Relaxed structures from a DFT study of interstitial O near the interface of SiO2 on Si(001) under 1.5% biaxial compression

They can include metastable forms and reference structures, such as a clean host or a free molecule. Learned potentials proposed many of the starting structures, and made any amorphous part.

A periodic cell (H12O139Si266), relaxed in HSE06:
417
Lattice="10.7253 10.7253 0 -10.7253 10.7253 0 0.5164 0.1638 30.357" pbc="T T T"
O -7.927 8.045 0.155
O 2.792 8.046 0.16
O -2.519 13.368 0.25
O -2.52 2.652 0.257
Si 1.644 6.964 0.618
Si -6.812 9.158 0.622
Si 3.905 9.16 0.634
Si -6.354 14.751 0.618
Si 4.375 14.752 0.618
Si 1.65 17.688 0.611
Si 1.282 1.272 0.723
Si 1.284 11.99 0.725
Si -1.407 3.713 0.835
Si -3.373 7.232 0.801
Si -1.707 8.941 0.781
Si -3.565 12.221 0.787
Si 7.159 12.23 0.793
Si -1.406 14.431 0.826
Si -3.375 17.959 0.802
Si -1.706 19.669 0.783
Si 2.8 5.301 1.865
Si 2.805 16.024 1.86
Si -2.503 5.415 2.013
Si -5.214 8.066 1.979
Si 0.11 8.063 2.003
Si 5.508 8.066 1.982
Si 2.807 10.744 1.986
Si -7.901 10.753 1.965
Si -2.501 16.133 2
Si 0.117 18.789 1.993
Si -2.526 10.656 2.145
Si 8.2 10.662 2.146
Si -5.12 13.419 2.067
Si 5.606 13.429 2.078
Si 0.06 2.569 2.207
Si 0.061 13.29 2.203
Si -6.546 6.63 3.289
Si 4.17 6.634 3.296
Si -9.238 9.409 3.349
Si 1.487 4.014 3.362
Si -3.828 4.077 3.435
Si -1.138 6.675 3.426
Si 1.458 9.409 3.377
Si -6.551 12.078 3.366
Si 4.178 12.071 3.362
Si 1.497 14.73 3.354
Si -3.824 14.785 3.418
Si -1.124 17.386 3.406
Si -3.978 9.403 3.457
Si 6.754 9.399 3.455
Si -1.215 11.952 3.56
Si 9.508 11.96 3.567
Si -7.884 8.009 4.671
Si -2.557 8.029 4.749
Si 2.825 8.012 4.686
Si 2.834 13.4 4.749
Si -5.231 16.069 4.747
Si -2.541 18.738 4.724
Si -2.547 2.68 4.819
Si 0.179 5.337 4.796
Si -5.231 5.367 4.771
Si -10.516 10.666 4.829
Si -5.268 10.755 4.819
Si 5.462 10.75 4.815
Si -7.9 13.412 4.754
Si -2.542 13.394 4.807
Si 0.191 16.053 4.785
Si 0.169 10.661 4.869
Si -3.891 6.707 6.149
Si 1.51 6.707 6.134
Si -6.605 9.359 6.122
Si 4.13 9.355 6.121
Si -1.16 14.703 6.148
Si 4.177 14.731 6.139
Si -6.566 14.753 6.144
Si -3.865 17.385 6.104
Si 1.541 17.412 6.114
Si -1.155 20.036 6.107
Si -1.18 4.003 6.167
Si -1.229 9.342 6.176
Si -9.235 12.072 6.163
Si -3.905 12.085 6.176
Si 1.506 12.055 6.159
Si 6.828 12.069 6.175
Si 5.497 7.991 7.45
Si 8.259 10.699 7.431
Si -2.545 5.349 7.511
Si 2.831 5.378 7.534
Si 0.136 8.012 7.518
Si -5.243 8.053 7.515
Si -7.919 10.707 7.519
Si -2.555 10.726 7.53
Si 2.812 10.694 7.53
Si -5.237 13.423 7.535
Si 0.159 13.375 7.546
Si 5.503 13.411 7.547
Si -2.521 16.042 7.491
Si 2.85 16.077 7.525
Si 0.176 18.714 7.496
Si 0.13 2.661 7.556
Si 7.064 9.168 8.693
Si -1.09 17.296 8.845
Si 1.483 4.018 8.893
Si -1.199 6.675 8.887
Si 4.17 6.724 8.919
Si -3.916 9.402 8.897
Si 1.446 9.375 8.898
Si 9.487 12.043 8.922
Si -6.585 12.069 8.873
Si -1.215 12.059 8.921
Si 4.106 12.102 8.876
Si -3.875 14.748 8.899
Si 1.515 14.718 8.895
Si 6.843 14.756 8.911
Si 4.161 17.436 8.915
Si 1.455 20.095 8.886
O 6.398 10.03 9.89
Si -2.563 8.026 10.221
Si -2.428 18.61 10.165
Si 0.136 5.338 10.268
Si 2.797 8.073 10.291
Si 0.122 10.711 10.288
Si -5.259 10.764 10.262
Si -7.9 13.406 10.266
Si -2.559 13.409 10.302
Si 2.822 13.415 10.302
Si 8.136 13.402 10.315
Si 0.192 16.013 10.275
Si -5.209 16.09 10.272
Si 5.51 16.097 10.287
Si 2.797 18.78 10.281
Si 0.121 21.428 10.272
Si 5.259 10.991 10.523
Si -3.87 6.715 11.649
Si 1.48 6.668 11.64
Si 6.86 6.727 11.611
Si -6.602 9.442 11.635
Si -1.257 9.354 11.61
Si 9.44 9.353 11.57
Si -9.244 12.058 11.62
Si 1.466 12.069 11.65
Si -6.549 14.748 11.643
Si 1.468 17.406 11.647
Si -1.203 4.019 11.658
Si 4.004 9.482 11.741
Si -3.958 12.103 11.67
Si -1.205 14.756 11.666
Si 4.165 14.776 11.674
Si 6.712 12.25 11.809
Si -5.233 8.101 12.949
Si 5.492 8.128 12.918
Si 8.043 10.687 12.921
Si 0.033 18.714 12.945
Si 0.158 2.662 12.992
Si -2.541 5.37 13.045
Si 2.867 5.363 13.027
Si 0.057 7.97 12.959
Si -2.646 10.675 12.951
Si 0.144 13.403 13.012
Si -2.551 16.111 13.035
Si 2.85 16.114 13.047
Si -7.929 10.764 13.059
Si -5.262 13.46 13.117
Si 2.715 10.793 13.161
Si 5.427 13.565 13.237
Si -1.292 12.02 14.231
Si 9.432 12.01 14.2
Si 1.394 20.032 14.249
Si 4.231 6.796 14.327
Si 1.353 9.297 14.313
Si 1.534 3.985 14.372
Si -3.955 9.382 14.413
Si 6.761 9.392 14.404
Si 1.53 14.722 14.387
Si 4.22 17.525 14.365
Si -1.227 6.696 14.461
Si -6.61 12.109 14.511
Si -3.88 14.836 14.473
Si 6.856 14.891 14.542
Si -1.236 17.433 14.456
Si 4.094 12.131 14.564
Si 10.711 10.596 15.542
Si -0.034 10.606 15.589
Si 0.198 5.323 15.721
Si 2.78 8.064 15.654
Si -2.511 13.368 15.684
Si 8.23 13.365 15.674
Si 0.188 16.063 15.725
Si 2.763 18.807 15.661
Si 5.685 5.694 15.81
Si -2.596 8.074 15.814
Si 8.113 8.074 15.807
Si -5.258 10.738 15.834
Si 5.468 10.741 15.843
Si 2.989 2.914 15.918
Si -5.035 5.731 15.861
Si 2.976 13.663 15.955
O 1.049 0.883 16.266
O 1.045 11.624 16.284
Si -0.79 3.614 16.925
Si -0.81 14.357 16.926
Si 4.153 4.562 17.025
Si 1.754 6.487 17.021
Si 1.747 17.224 17.028
Si -6.822 9.511 17.08
Si 3.906 9.5 17.078
Si -1.484 9.624 17.105
Si 9.254 9.618 17.076
Si -3.62 11.875 17.099
Si 7.121 11.879 17.089
Si 4.154 15.305 17.052
Si 0.794 1.995 17.417
O 2.313 2.574 17.431
Si 0.772 12.739 17.429
Si 6.796 7.034 17.458
Si -3.916 7.066 17.485
O 2.284 13.333 17.461
O 2.954 5.533 17.578
O -2.556 10.748 17.627
O 8.203 10.762 17.602
O 2.955 16.284 17.591
H 2.976 10.436 17.763
H -7.737 10.456 17.77
H -1.212 4.009 18.275
O 1.076 7.161 18.332
O -5.804 14.714 18.333
H -1.224 14.753 18.278
O 1.072 17.885 18.345
O -0.92 8.878 18.446
O -4.129 12.689 18.413
O 6.607 12.695 18.4
O 4.915 14.715 18.358
O -0.911 19.609 18.427
Si -5.471 8.437 18.612
Si 5.253 8.415 18.602
O 0.253 1.231 18.735
O 0.222 11.968 18.738
O -3.275 4.385 19.131
Si -0.245 7.576 19.139
Si -4.543 14.087 19.099
Si 6.192 14.087 19.098
O -3.28 15.104 19.144
Si -0.253 18.309 19.138
O -1.271 6.318 19.152
O -1.285 17.056 19.152
Si -2.847 5.942 19.349
Si -2.857 16.665 19.345
O -4.881 9.713 19.477
O 5.855 9.691 19.465
O 4.653 7.395 19.75
O -6.072 7.41 19.753
Si -0.024 1.252 20.321
Si -0.028 11.981 20.328
O 0.206 7.999 20.629
O -5.019 13.821 20.6
O 5.735 13.809 20.604
O 0.197 18.731 20.628
O -1.6 11.919 20.743
O 9.125 11.908 20.725
O 0.584 2.624 20.871
O -3.097 6.25 20.936
Si 5.505 10.262 20.945
O -10.047 10.646 20.924
O 0.675 10.643 20.915
O 0.6 13.346 20.873
O -3.11 16.984 20.932
Si -5.224 10.272 20.961
O -6.234 11.525 20.993
O 4.502 11.522 20.974
O 3.145 2.998 21.289
O 3.165 13.726 21.278
Si -6.264 7.542 21.362
Si 4.457 7.537 21.357
Si -6.136 13.065 21.475
Si 4.605 13.059 21.468
Si 0.044 9.302 21.565
O -3.857 10.768 21.636
O 6.87 10.757 21.623
Si 0.046 20.029 21.571
O 2.944 7.138 21.73
O 2.948 17.866 21.734
Si 1.659 3.313 21.842
O 1.427 4.925 21.764
O -5.93 9.069 21.782
O 4.789 9.067 21.768
O -1.548 9.526 21.781
O 9.18 9.527 21.792
Si 1.68 14.035 21.838
O 1.439 15.646 21.764
Si -2.29 10.959 21.859
Si 8.435 10.959 21.852
O -5.291 6.57 22.196
O 5.427 6.571 22.202
Si -3.79 6.021 22.386
Si -3.795 16.75 22.385
Si 2.244 6.006 22.637
Si 2.25 16.73 22.638
O -3.812 4.467 22.85
O -3.813 15.195 22.846
O 0.771 9.086 22.975
O -5.613 13.21 23
O 5.121 13.2 22.997
O 0.776 19.805 22.979
O 1.392 2.702 23.309
O -2.073 11.575 23.328
O 8.642 11.586 23.318
O 1.423 13.418 23.305
O 3.384 5.163 23.412
O 3.392 15.889 23.412
O -3.079 6.857 23.576
O -3.085 17.583 23.578
O 1.329 6.673 23.777
Si -4.599 14.166 23.826
Si 6.128 14.161 23.826
O 1.334 17.393 23.779
H 1.843 3.067 24.074
H 1.869 13.788 24.071
Si 0.662 8.071 24.217
Si 0.661 18.789 24.219
O -0.863 7.768 24.566
O -0.864 18.483 24.561
O -3.592 13.232 24.662
O 7.134 13.233 24.669
Si -2.745 11.865 24.758
Si 7.983 11.867 24.756
Si 3.853 5.016 24.938
Si -2.263 7.114 24.947
O -5.435 15.025 24.912
O 5.289 15.017 24.913
Si 3.854 15.738 24.939
Si -2.267 17.838 24.948
O -3.694 10.618 25.198
O 7.039 10.62 25.205
O 1.378 8.725 25.482
O 1.369 19.442 25.488
O 2.718 4.07 25.608
O 3.959 6.451 25.648
O 2.716 14.789 25.602
O -2.066 5.713 25.747
O 3.96 17.17 25.652
O -1.545 12.075 25.814
O 9.191 12.076 25.803
O -2.073 16.438 25.75
O -2.972 8.173 25.942
O 7.758 8.176 25.946
O -5.459 8.73 26.06
O 5.27 8.732 26.059
Si -3.987 9.395 26.219
Si 6.741 9.397 26.226
H -7.872 10.561 26.343
H 2.857 10.568 26.349
O 0.74 2.595 26.479
O 0.738 13.316 26.478
Si -6.323 7.54 26.754
Si 4.404 7.543 26.751
Si -8.632 9.382 26.763
Si 2.096 9.386 26.762
Si -0.757 2.168 26.945
Si 2.017 3.466 26.927
Si -0.76 12.892 26.95
Si 2.014 14.189 26.923
Si -1.88 5.129 27.244
Si -1.883 15.855 27.248
O -1.553 3.543 27.256
O -1.553 14.27 27.26
O -7.634 8.246 27.373
O 3.093 8.249 27.373
O -3.853 9.988 27.725
O 6.866 9.987 27.735
O -7.648 13.233 27.669
O 3.075 13.237 27.671
O -5.517 14.809 27.73
O 5.209 14.81 27.729
O 1.637 4.684 27.906
O -5.475 6.752 27.889
O 5.25 6.753 27.886
O 0.99 9.816 27.855
O 1.632 15.412 27.894
O 0.992 20.541 27.86
O -0.667 5.944 27.968
O -0.671 16.671 27.972
O -3.239 5.359 28.072
O -5.371 12.122 28.055
O 5.35 12.12 28.053
O -3.241 16.083 28.079
O -0.62 11.901 28.223
O 10.104 11.9 28.219
Si -6.202 13.469 28.338
Si 4.523 13.47 28.337
Si -4.807 16.105 28.416
Si 5.921 16.104 28.415
Si -4.619 10.902 28.813
Si 6.101 10.906 28.822
Si 0.581 5.433 28.867
Si 0.08 10.61 28.917
Si 10.804 10.612 28.917
Si 0.581 16.156 28.863
O 1.365 6.615 29.631
O -0.99 9.578 29.562
O 9.732 9.582 29.563
O -5.68 9.983 29.616
O 5.037 9.996 29.632
O 1.37 17.334 29.627
H -3.131 7.151 29.727
H -3.134 17.884 29.728
O -3.582 11.57 29.84
O 7.136 11.582 29.846
O 0.005 4.374 29.929
O -6.345 13.755 29.924
O 4.385 13.754 29.924
O 0.011 15.091 29.923
O -5.019 15.988 30.026
O 5.715 15.986 30.025
H 2.325 2.414 30.129
H 2.34 13.127 30.135
O -9.785 11.086 30.194
O 0.945 11.079 30.192
